Relaxed surfaces of Ti3Mo2Au3C4 (P-3m1)

Miller indices refer to the conventional cell with roughly a = 3.0 Å, c = 19.1 Å. A slab's termination, or an adsorbate's site, needn't be the most stable one. Unless it was free, the lattice is the bulk crystal's, which may come from another functional.

A (0001) slab with Au3 beyond the crystal's formula (Au6C4Mo2Ti3), relaxed in r2SCAN:
15
Lattice="3.024 0 0 -1.512 2.6189 0 0 0 38.3623" pbc="T T F"
Au 1.512 0.873 7.398
Au 0 0 9.672
Au 0 1.746 11.931
Mo 1.512 0.873 14.23
C 0 0 15.384
Ti 0 1.746 16.685
C 1.512 0.873 17.921
Ti 0 0 19.181
C 0 1.746 20.441
Ti 1.512 0.873 21.678
C 0 0 22.978
Mo 0 1.746 24.132
Au 1.512 0.873 26.431
Au 0 0 28.69
Au 0 1.746 30.964

A (0001) slab with Au beyond the crystal's formula (Au4C4Mo2Ti3), relaxed in r2SCAN:
13
Lattice="3.024 0 0 -1.512 2.6189 0 0 0 33.7946" pbc="T T F"
Au 0 0 7.381
Au 0 1.746 9.657
Mo 1.512 0.873 11.947
C 0 0 13.099
Ti 0 1.746 14.401
C 1.512 0.873 15.636
Ti 0 0 16.897
C 0 1.746 18.158
Ti 1.512 0.873 19.394
C 0 0 20.695
Mo 0 1.746 21.848
Au 1.512 0.873 24.138
Au 0 0 26.414

A (0001) slab with Au4 beyond the crystal's formula (Au10C8Mo4Ti6), relaxed in r2SCAN:
28
Lattice="3.024 0 0 0 5.2377 0 0 0 38.3623" pbc="T T F"
Au 1.512 0.964 7.57
Au 0 5.171 9.636
Au 1.512 2.698 9.666
Au 0 1.743 11.93
Au 1.512 4.374 11.927
Mo 1.512 0.877 14.222
Mo 0 3.487 14.232
C 0 0 15.38
C 1.512 2.621 15.387
Ti 0 1.745 16.682
Ti 1.512 4.365 16.684
C 1.512 0.873 17.921
C 0 3.492 17.921
Ti 0 0 19.181
Ti 1.512 2.619 19.181
C 0 1.746 20.442
C 1.512 4.365 20.441
Ti 1.512 0.873 21.678
Ti 0 3.493 21.681
C 0 0 22.982
C 1.512 2.616 22.975
Mo 0 1.751 24.13
Mo 1.512 4.361 24.14
Au 1.512 0.864 26.435
Au 0 3.495 26.432
Au 0 0.066 28.726
Au 1.512 2.54 28.696
Au 1.512 4.274 30.792
